Relaxed crystal structures

GeSiO4 (I-4), relaxed in PBE:
{"group": "I-4", "cell": {"a": 5.046, "c": 7.504}, "sites": [["Ge", "2a", 0, 0, 0], ["Si", "2c", 0, 0.5, 0.25], ["O", "8g", 0.1265, 0.2609, 0.1297]]}

HgGeB2O6 (I212121), relaxed in PBE:
{"group": "I2_12_12_1", "cell": {"a": 7.392, "b": 11.918, "c": 16.262}, "sites": [["Hg", "4a", 0.1284, 0, 0.25], ["Ge", "4c", 0, 0.25, 0.2015], ["B", "8d", 0.1273, 0.3195, 0.0509], ["O", "4c", 0, 0.25, 0.014], ["O", "8d", 0.1303, 0.3396, 0.1342], ["O", "4b", 0.25, 0.3709, 0], ["O", "8d", 0.1404, 0.1657, 0.2631]]}

Hg2Ge2B4O11 (C2), relaxed in PBE:
{"group": "C2", "cell": {"a": 16.802, "b": 8.332, "c": 11.429, "beta": 114.04}, "sites": [["Hg", "4c", 0.9946, 0.904, 0.6087], ["Ge", "4c", 0.0507, 0.0153, 0.9047], ["B", "4c", 0.1757, 0.2355, 0.923], ["B", "4c", 0.2267, 0.9755, 0.0342], ["O", "2a", 0, 0.0958, 0], ["O", "4c", 0.9781, 0.9037, 0.7769], ["O", "4c", 0.0915, 0.1861, 0.85], ["O", "4c", 0.1468, 0.9047, 0.0017], ["O", "4c", 0.2371, 0.1362, 1.0114], ["O", "4c", 0.1972, 0.3898, 0.9056]]}

Hg2Ge2B4O11 (P1), relaxed in PBE:
{"group": "P1", "cell": {"a": 7.902, "b": 8.754, "c": 8.194, "alpha": 101.93, "beta": 114.79, "gamma": 63.49}, "sites": [["Hg", "1a", 0.3367, 0.6172, 0.7476], ["Hg", "1a", 0.0806, 0.9086, 0.6087], ["Ge", "1a", -0.2031, 0.368, 0.9929], ["Ge", "1a", 0.8085, 1.1526, 0.2612], ["B", "1a", 0.9589, 0.5735, 0.9526], ["B", "1a", 0.4975, 0.0964, -0.0265], ["B", "1a", 0.1279, 0.2637, -0.1032], ["B", "1a", 0.8471, 0.8824, 1.0156], ["O", "1a", 0.5582, 0.3785, -0.1564], ["O", "1a", -0.1211, 1.1441, 0.4906], ["O", "1a", -0.052, 0.9522, 0.1698], ["O", "1a", 0.9999, 0.2136, 0.9232], ["O", "1a", 0.8539, 0.3171, 0.214], ["O", "1a", 0.2961, 0.1348, -0.1333], ["O", "1a", 0.9635, 0.728, 0.9537], ["O", "1a", 0.0965, 0.4322, -0.1048], ["O", "1a", 0.6402, 0.9583, 0.9172], ["O", "1a", 0.8241, 0.5649, 1.0124], ["O", "1a", 0.547, 0.1851, 0.1333]]}

Ge5B2O13 (C2), relaxed in PBE:
{"group": "C2", "cell": {"a": 12.65, "b": 10.735, "c": 9.863, "beta": 120.35}, "sites": [["Ge", "2a", 0, 0, 0], ["Ge", "4c", 0.1397, 0.8577, 0.8628], ["Ge", "4c", 0.2456, 0.5997, 0.9527], ["B", "4c", 0.0698, 0.6625, 0.6497], ["O", "2b", 0, 0.618, 0.5], ["O", "4c", 0.0021, 0.9028, 0.8556], ["O", "4c", 0.0947, 0.7891, 0.6781], ["O", "4c", 0.113, 0.5729, 0.7667], ["O", "4c", 0.1308, 0.0968, 0.085], ["O", "4c", 0.2276, 0.7487, 0.0158], ["O", "4c", 0.2342, 0.9909, 0.9013]]}

Ge3Sb4O12 (R3), relaxed in PBE:
{"group": "R3", "cell": {"a": 15.078, "c": 8.263}, "sites": [["Ge", "9b", 0.6994, 0.0686, 0.1653], ["Sb", "9b", 0.9271, 0.1413, 0.9985], ["Sb", "3a", 0, 0, 0.2695], ["O", "9b", 0.6537, 0.9631, 0.0292], ["O", "9b", 0.8237, 0.1665, 0.1076], ["O", "9b", 0.8372, 0.0503, 0.8245], ["O", "9b", 0.9047, 0.028, 0.1447]]}
